Relaxed structures: P-3m1 Ti2O(0001) on Fm-3m MgS(100)

9 cells of Ti2O(0001) on 5 of MgS(100), with [1-100] along [001]; the film is strained by +1.5% and −2.4% in the plane and +0.4% along its normal. The learned potential PET-MAD placed the film on the substrate, for up to three pairs of terminations. DFT then relaxed up to 6 Å on each side of the interface, with the rest of the substrate held and the rest of the film rigid, and the same atoms of each slab alone.

The interface (35 Mg, 27 O, 35 S and 54 Ti atoms), relaxed in r2SCAN+rVV10:
151
Lattice="3.6629 3.6629 0 -10.9889 7.3259 0 0 0 44.8" pbc="T T F"
S -1.833 1.828 6.981
S -5.496 5.491 6.981
S -1.833 5.491 6.981
S -9.159 9.153 6.981
S -5.496 9.153 6.981
Mg -3.666 3.662 7.165
Mg -0.003 3.662 7.165
Mg 3.66 3.662 7.165
Mg -7.329 7.325 7.165
Mg -3.666 7.325 7.165
Mg -1.832 1.83 9.592
Mg 1.831 1.831 9.592
Mg -5.495 5.494 9.592
Mg -1.832 5.494 9.592
Mg -5.495 9.156 9.592
S -3.664 3.66 9.672
S -0.001 3.66 9.672
S -7.327 7.323 9.672
S -3.664 7.323 9.672
S -7.327 10.986 9.672
Mg 0 0 12.236
S -1.831 1.831 12.236
S 1.831 1.832 12.236
Mg -3.663 3.663 12.236
Mg 0 3.663 12.236
S -5.494 5.494 12.236
S -1.832 5.494 12.236
Mg -7.326 7.326 12.236
Mg -3.663 7.326 12.236
S -5.494 9.157 12.236
S 0 0 14.826
Mg -1.831 1.831 14.826
Mg 1.831 1.831 14.826
S -3.663 3.663 14.826
S 0 3.663 14.826
Mg -5.494 5.494 14.826
Mg -1.832 5.494 14.826
S -7.326 7.326 14.826
S -3.663 7.326 14.826
Mg -5.494 9.157 14.826
Mg 0 0 17.416
S -1.831 1.831 17.416
S 1.831 1.832 17.416
Mg -3.663 3.663 17.416
Mg 0 3.663 17.416
S -5.494 5.494 17.416
S -1.832 5.494 17.416
Mg -7.326 7.326 17.416
Mg -3.663 7.326 17.416
S -5.494 9.157 17.416
S 0.01 0.01 19.986
S -3.649 3.66 20.019
S -0.003 3.656 20.02
Mg -5.494 5.486 20.044
S -7.306 7.33 19.979
S -3.651 7.311 20.002
Mg -9.132 9.158 20.045
Mg -5.477 9.168 20.034
Mg -1.831 1.814 20.053
Mg -1.818 5.5 20.059
Mg 0.006 3.605 22.527
Mg -3.624 3.679 22.527
Mg -7.251 7.33 22.489
Mg -3.698 7.325 22.511
Mg -10.944 7.355 22.494
S -5.463 9.224 22.647
S -1.822 1.762 22.73
S -5.519 5.483 22.709
S -9.047 9.141 22.714
S -1.809 5.531 22.787
Ti 1.984 3.424 24.85
Ti -5.565 3.756 24.834
Ti 0.054 5.449 24.814
Ti -7.643 5.639 24.866
Ti -6.893 8.828 24.917
Ti -4.951 6.638 25.031
Ti -9.59 7.842 24.973
Ti -0.792 2.53 25.067
Ti -2.713 4.614 25.061
Ti -3.962 3.416 27.148
Ti -3.164 6.292 27.135
Ti -7.986 7.472 27.103
Ti -7.233 10.378 27.126
Ti -1.952 1.385 27.16
Ti 0.942 2.193 27.156
Ti -1.095 4.241 27.18
Ti -6.006 5.43 27.161
Ti -5.206 8.323 27.161
O -9.26 6.287 28.448
O -8.427 9.106 28.448
O -0.301 0.987 28.463
O -2.333 3.017 28.471
O 0.525 3.823 28.472
O -4.366 5.051 28.461
O -1.531 5.871 28.464
O -6.404 7.081 28.461
O -3.565 7.899 28.462
Ti -0.707 2.605 29.766
Ti 2.146 3.418 29.765
Ti -5.592 3.83 29.767
Ti -2.744 4.644 29.766
Ti 0.106 5.458 29.769
Ti -7.63 5.865 29.762
Ti -4.78 6.676 29.762
Ti -9.658 7.897 29.763
Ti -6.813 8.713 29.764
Ti -1.885 1.43 31.988
Ti 0.963 2.244 31.988
Ti -3.92 3.465 31.988
Ti -1.071 4.279 31.988
Ti -5.955 5.5 31.988
Ti -3.107 6.314 31.988
Ti -7.99 7.535 31.988
Ti -5.141 8.349 31.988
Ti -7.176 10.384 31.988
O -0.266 1.015 33.293
O -2.301 3.05 33.293
O 0.548 3.864 33.293
O -4.336 5.085 33.293
O -1.487 5.899 33.293
O -9.22 6.306 33.293
O -6.371 7.12 33.293
O -3.522 7.934 33.293
O -8.406 9.155 33.293
Ti -0.666 2.645 34.565
Ti 2.183 3.459 34.565
Ti -5.549 3.866 34.565
Ti -2.701 4.68 34.565
Ti 0.148 5.494 34.565
Ti -7.584 5.901 34.565
Ti -4.736 6.715 34.565
Ti -9.619 7.936 34.565
Ti -6.77 8.75 34.565
Ti -1.864 1.454 36.914
Ti 0.985 2.268 36.914
Ti -3.899 3.489 36.914
Ti -1.05 4.303 36.914
Ti -5.934 5.524 36.914
Ti -3.085 6.338 36.914
Ti -7.969 7.559 36.914
Ti -5.12 8.373 36.914
Ti -7.155 10.408 36.914
O -0.213 1.068 37.806
O -2.248 3.103 37.806
O 0.601 3.917 37.806
O -4.283 5.138 37.806
O -1.434 5.952 37.806
O -9.167 6.359 37.806
O -6.318 7.173 37.806
O -3.469 7.987 37.806
O -8.353 9.208 37.806

The strained slab of P-3m1 Ti2O(0001) alone (27 O and 54 Ti atoms), relaxed in r2SCAN+rVV10:
81
Lattice="3.6629 3.6629 0 -10.9889 7.3259 0 0 0 25.92" pbc="T T F"
Ti -0.68 2.583 6.538
Ti 2.168 3.399 6.537
Ti -5.565 3.804 6.538
Ti -2.716 4.619 6.538
Ti 0.134 5.432 6.537
Ti -7.6 5.839 6.538
Ti -4.75 6.654 6.537
Ti -9.633 7.874 6.537
Ti -6.786 8.688 6.538
Ti -1.863 1.405 8.73
Ti 0.986 2.219 8.729
Ti -3.898 3.44 8.729
Ti -1.049 4.254 8.729
Ti -5.933 5.475 8.729
Ti -3.084 6.289 8.73
Ti -7.968 7.51 8.73
Ti -5.119 8.324 8.729
Ti -7.154 10.359 8.729
O -0.235 0.997 10.044
O -2.27 3.032 10.045
O 0.579 3.846 10.045
O -4.305 5.067 10.045
O -1.456 5.881 10.045
O -9.189 6.288 10.045
O -6.34 7.102 10.045
O -3.491 7.916 10.045
O -8.375 9.137 10.045
Ti -0.643 2.624 11.355
Ti 2.206 3.438 11.355
Ti -5.527 3.845 11.355
Ti -2.678 4.659 11.355
Ti 0.171 5.473 11.355
Ti -7.562 5.88 11.355
Ti -4.713 6.694 11.355
Ti -9.597 7.915 11.355
Ti -6.748 8.729 11.355
Ti -1.82 1.447 13.575
Ti 1.029 2.261 13.575
Ti -3.854 3.482 13.575
Ti -1.006 4.296 13.575
Ti -5.89 5.517 13.575
Ti -3.041 6.331 13.575
Ti -7.925 7.552 13.575
Ti -5.075 8.366 13.575
Ti -7.111 10.401 13.575
O -0.2 1.032 14.88
O -2.235 3.067 14.88
O 0.614 3.881 14.88
O -4.27 5.102 14.88
O -1.421 5.916 14.88
O -9.154 6.323 14.88
O -6.305 7.137 14.88
O -3.456 7.951 14.88
O -8.34 9.172 14.88
Ti -0.6 2.663 16.152
Ti 2.249 3.477 16.152
Ti -5.484 3.884 16.152
Ti -2.635 4.698 16.152
Ti 0.214 5.512 16.152
Ti -7.519 5.919 16.152
Ti -4.67 6.732 16.152
Ti -9.553 7.954 16.152
Ti -6.705 8.768 16.152
Ti -1.798 1.471 18.501
Ti 1.051 2.285 18.501
Ti -3.833 3.506 18.501
Ti -0.984 4.32 18.501
Ti -5.868 5.541 18.501
Ti -3.019 6.355 18.501
Ti -7.903 7.576 18.501
Ti -5.054 8.39 18.501
Ti -7.089 10.425 18.501
O -0.148 1.085 19.393
O -2.182 3.12 19.393
O 0.666 3.934 19.393
O -4.217 5.155 19.393
O -1.368 5.969 19.393
O -9.101 6.376 19.393
O -6.252 7.19 19.393
O -3.403 8.004 19.393
O -8.287 9.225 19.393
